Relaxed surfaces of Hf7C5Bi4 (P-3m1)

Miller indices refer to the conventional cell with roughly a = 3.3 Å, c = 27.8 Å. A slab's termination, or an adsorbate's site, needn't be the most stable one. Unless it was free, the lattice is the bulk crystal's, which may come from another functional.

A (0001) slab (4 Bi, 5 C and 7 Hf atoms), relaxed in RPBE with the first 12 atoms held:
16
Lattice="3.3487 0 0 -1.6744 2.9001 0 0 0 41.9465" pbc="T T F"
C 1.674 0.967 11.194
Hf 0 1.933 12.636
C 0 0 13.926
Hf 1.674 0.967 15.216
C 0 1.933 16.658
Hf 0 0 17.804
Bi 1.674 0.967 20.352
Bi 0 0 24.256
Hf 0 1.933 26.805
C 1.674 0.967 27.967
Hf 0 0 29.351
C 0 1.933 30.735
Bi 0 1.933 7.48
Hf 0 0 10.046
Hf 1.674 0.967 31.896
Bi 0 0 34.47

A (0001) slab (4 Bi, 5 C and 7 Hf atoms), relaxed in RPBE with the first 9 atoms held:
16
Lattice="3.3487 0 0 -1.6744 2.9001 0 0 0 41.9465" pbc="T T F"
Bi 0 1.933 6.23
Hf 0 0 8.796
C 1.674 0.967 9.944
Hf 0 1.933 11.386
C 0 0 12.676
Hf 1.674 0.967 13.966
C 0 1.933 15.408
Hf 0 0 16.554
Bi 1.674 0.967 19.102
Bi 0 0 25.348
Hf 0 1.933 27.922
C 1.674 0.967 29.08
Hf 0 0 30.471
C 0 1.933 31.862
Hf 1.674 0.967 33.02
Bi 0 0 35.595

A (0001) slab with O added as an adsorbate (16 Bi, 20 C, 28 Hf and 1 O atoms), relaxed in RPBE with the first 28 atoms held:
65
Lattice="6.6974 0 0 -3.3487 5.8001 0 0 0 41.9465" pbc="T T F"
Bi 0 0 6.226
Bi 3.349 0 6.226
Bi -1.674 2.9 6.226
Bi 1.674 2.9 6.226
Hf 1.674 0.967 8.8
Hf 5.023 0.967 8.8
Hf 0 3.867 8.8
Hf 3.349 3.867 8.8
C 0 1.933 9.961
C 3.349 1.933 9.961
C -1.674 4.833 9.961
C 1.674 4.833 9.961
Hf 0 0 11.345
Hf 3.349 0 11.345
Hf -1.674 2.9 11.345
Hf 1.674 2.9 11.345
C 1.674 0.967 12.729
C 5.023 0.967 12.729
C 0 3.867 12.729
C 3.349 3.867 12.729
Hf 0 1.933 13.891
Hf 3.349 1.933 13.891
Hf -1.674 4.833 13.891
Hf 1.674 4.833 13.891
Bi 0 0 16.441
Bi 3.349 0 16.441
Bi -1.674 2.9 16.441
Bi 1.674 2.9 16.441
Bi 1.674 0.966 22.237
Bi 5.023 0.967 22.237
Bi -0.001 3.867 22.237
Bi 3.349 3.867 22.237
Hf 0.001 0 24.799
Hf 3.348 0 24.799
Hf -1.674 2.901 24.799
Hf 1.674 2.9 24.8
C 0 1.933 25.947
C 3.349 1.933 25.947
C -1.674 4.833 25.95
C 1.674 4.834 25.947
Hf 1.674 0.965 27.398
Hf 5.023 0.967 27.394
Hf -0.001 3.867 27.398
Hf 3.35 3.867 27.398
C 3.35 0.001 28.691
C 6.696 0.001 28.691
C 1.674 2.9 28.691
C 5.023 2.898 28.691
Hf -0.005 1.93 29.984
Hf 3.354 1.93 29.984
Hf -1.674 4.833 30.001
Hf 1.674 4.839 29.984
C 1.674 0.959 31.434
C -0.006 3.87 31.434
C 3.355 3.87 31.434
C 5.023 0.967 31.453
Hf 1.674 2.9 32.526
Hf 3.353 0.003 32.604
Hf 6.693 0.003 32.604
Hf 5.023 2.895 32.604
Bi -1.674 4.833 35.202
Bi 0.043 1.958 35.261
Bi 3.306 1.958 35.261
Bi 1.674 4.784 35.261
O 5.023 0.967 36.371

A (0001) slab with O added as an adsorbate (16 Bi, 20 C, 28 Hf and 1 O atoms), relaxed in RPBE with the first 36 atoms held:
65
Lattice="6.6974 0 0 -3.3487 5.8001 0 0 0 41.9465" pbc="T T F"
Bi 0 1.933 6.23
Bi 3.349 1.933 6.23
Bi -1.674 4.833 6.23
Bi 1.674 4.833 6.23
Hf 0 0 8.796
Hf 3.349 0 8.796
Hf -1.674 2.9 8.796
Hf 1.674 2.9 8.796
C 1.674 0.967 9.944
C 5.023 0.967 9.944
C 0 3.867 9.944
C 3.349 3.867 9.944
Hf 0 1.933 11.386
Hf 3.349 1.933 11.386
Hf -1.674 4.833 11.386
Hf 1.674 4.833 11.386
C 0 0 12.676
C 3.349 0 12.676
C -1.674 2.9 12.676
C 1.674 2.9 12.676
Hf 1.674 0.967 13.966
Hf 5.023 0.967 13.966
Hf 0 3.867 13.966
Hf 3.349 3.867 13.966
C 0 1.933 15.408
C 3.349 1.933 15.408
C -1.674 4.833 15.408
C 1.674 4.833 15.408
Hf 0 0 16.554
Hf 3.349 0 16.554
Hf -1.674 2.9 16.554
Hf 1.674 2.9 16.554
Bi 1.674 0.967 19.102
Bi 5.023 0.967 19.102
Bi 0 3.867 19.102
Bi 3.349 3.867 19.102
Bi -0.001 0 25.626
Bi 3.349 0 25.626
Bi -1.674 2.899 25.626
Bi 1.674 2.9 25.626
Hf 0.002 1.934 28.202
Hf 3.347 1.934 28.202
Hf -1.674 4.833 28.199
Hf 1.674 4.831 28.202
C 1.674 0.966 29.359
C 5.023 0.967 29.357
C -0.001 3.867 29.359
C 3.35 3.867 29.359
Hf -1.674 2.909 30.75
Hf 1.674 2.9 30.766
Hf -3.341 5.796 30.75
Hf -0.008 5.796 30.75
C 0.007 1.937 32.138
C 3.342 1.937 32.138
C 1.674 4.826 32.138
C -1.674 4.833 32.154
Hf 5.023 0.967 33.242
Hf 1.674 0.959 33.325
Hf -0.006 3.87 33.325
Hf 3.355 3.87 33.325
Bi 1.674 2.9 35.925
Bi 3.391 0.024 35.984
Bi 6.655 0.024 35.984
Bi 5.023 2.851 35.984
O -1.674 4.833 37.103

A (0001) slab with O added as an adsorbate (16 Bi, 20 C, 28 Hf and 1 O atoms), relaxed in RPBE with the first 28 atoms held:
65
Lattice="6.6974 0 0 -3.3487 5.8001 0 0 0 41.9465" pbc="T T F"
Bi 0 0 6.226
Bi 3.349 0 6.226
Bi -1.674 2.9 6.226
Bi 1.674 2.9 6.226
Hf 1.674 0.967 8.8
Hf 5.023 0.967 8.8
Hf 0 3.867 8.8
Hf 3.349 3.867 8.8
C 0 1.933 9.961
C 3.349 1.933 9.961
C -1.674 4.833 9.961
C 1.674 4.833 9.961
Hf 0 0 11.345
Hf 3.349 0 11.345
Hf -1.674 2.9 11.345
Hf 1.674 2.9 11.345
C 1.674 0.967 12.729
C 5.023 0.967 12.729
C 0 3.867 12.729
C 3.349 3.867 12.729
Hf 0 1.933 13.891
Hf 3.349 1.933 13.891
Hf -1.674 4.833 13.891
Hf 1.674 4.833 13.891
Bi 0 0 16.441
Bi 3.349 0 16.441
Bi -1.674 2.9 16.441
Bi 1.674 2.9 16.441
Bi 1.675 0.966 22.549
Bi 5.022 0.966 22.549
Bi 0 3.868 22.549
Bi 3.349 3.867 22.549
Hf 0 0 25.103
Hf 3.349 0 25.103
Hf -1.674 2.9 25.103
Hf 1.674 2.9 25.103
C 0 1.933 26.259
C 3.349 1.934 26.259
C -1.675 4.833 26.259
C 1.675 4.833 26.259
Hf 1.674 0.967 27.701
Hf 5.024 0.967 27.701
Hf 0 3.866 27.701
Hf 3.349 3.867 27.698
C 0 0.001 28.999
C 3.349 0 28.999
C -1.673 2.899 28.999
C 1.673 2.899 28.999
Hf 0 1.933 30.306
Hf 3.349 1.933 30.296
Hf -1.674 4.834 30.296
Hf 1.674 4.834 30.296
C 1.673 0.968 31.748
C 5.025 0.968 31.748
C 0 3.865 31.748
C 3.349 3.867 31.714
Hf 3.349 0 32.903
Hf 1.701 2.916 32.895
Hf 4.996 2.916 32.895
Hf 3.349 5.769 32.895
Bi 0 1.933 35.31
Bi 3.349 1.938 35.478
Bi -1.679 4.831 35.478
Bi 1.679 4.831 35.478
O 0 1.933 37.272

A (0001) slab (16 Bi, 20 C and 28 Hf atoms), relaxed in RPBE with the first 36 atoms held:
64
Lattice="6.6974 0 0 -3.3487 5.8001 0 0 0 41.9465" pbc="T T F"
Bi 0 1.933 6.23
Bi 3.349 1.933 6.23
Bi -1.674 4.833 6.23
Bi 1.674 4.833 6.23
Hf 0 0 8.796
Hf 3.349 0 8.796
Hf -1.674 2.9 8.796
Hf 1.674 2.9 8.796
C 1.674 0.967 9.944
C 5.023 0.967 9.944
C 0 3.867 9.944
C 3.349 3.867 9.944
Hf 0 1.933 11.386
Hf 3.349 1.933 11.386
Hf -1.674 4.833 11.386
Hf 1.674 4.833 11.386
C 0 0 12.676
C 3.349 0 12.676
C -1.674 2.9 12.676
C 1.674 2.9 12.676
Hf 1.674 0.967 13.966
Hf 5.023 0.967 13.966
Hf 0 3.867 13.966
Hf 3.349 3.867 13.966
C 0 1.933 15.408
C 3.349 1.933 15.408
C -1.674 4.833 15.408
C 1.674 4.833 15.408
Hf 0 0 16.554
Hf 3.349 0 16.554
Hf -1.674 2.9 16.554
Hf 1.674 2.9 16.554
Bi 1.674 0.967 19.102
Bi 5.023 0.967 19.102
Bi 0 3.867 19.102
Bi 3.349 3.867 19.102
Bi 0 0 25.461
Bi 3.349 0 25.461
Bi -1.674 2.9 25.461
Bi 1.674 2.9 25.46
Hf 0.001 1.934 28.011
Hf 3.348 1.934 28.011
Hf -1.674 4.833 28.011
Hf 1.674 4.833 28.011
C 1.674 0.966 29.181
C 5.023 0.967 29.182
C 0 3.867 29.181
C 3.349 3.867 29.181
Hf 0 0 30.566
Hf 3.349 0 30.566
Hf -1.674 2.9 30.566
Hf 1.674 2.9 30.567
C 0.001 1.934 31.951
C 3.348 1.934 31.951
C -1.674 4.833 31.956
C 1.674 4.832 31.951
Hf 1.674 0.966 33.122
Hf 5.023 0.967 33.123
Hf 0 3.867 33.122
Hf 3.349 3.867 33.122
Bi 0 0 35.673
Bi 3.349 0 35.673
Bi -1.674 2.9 35.673
Bi 1.674 2.9 35.67
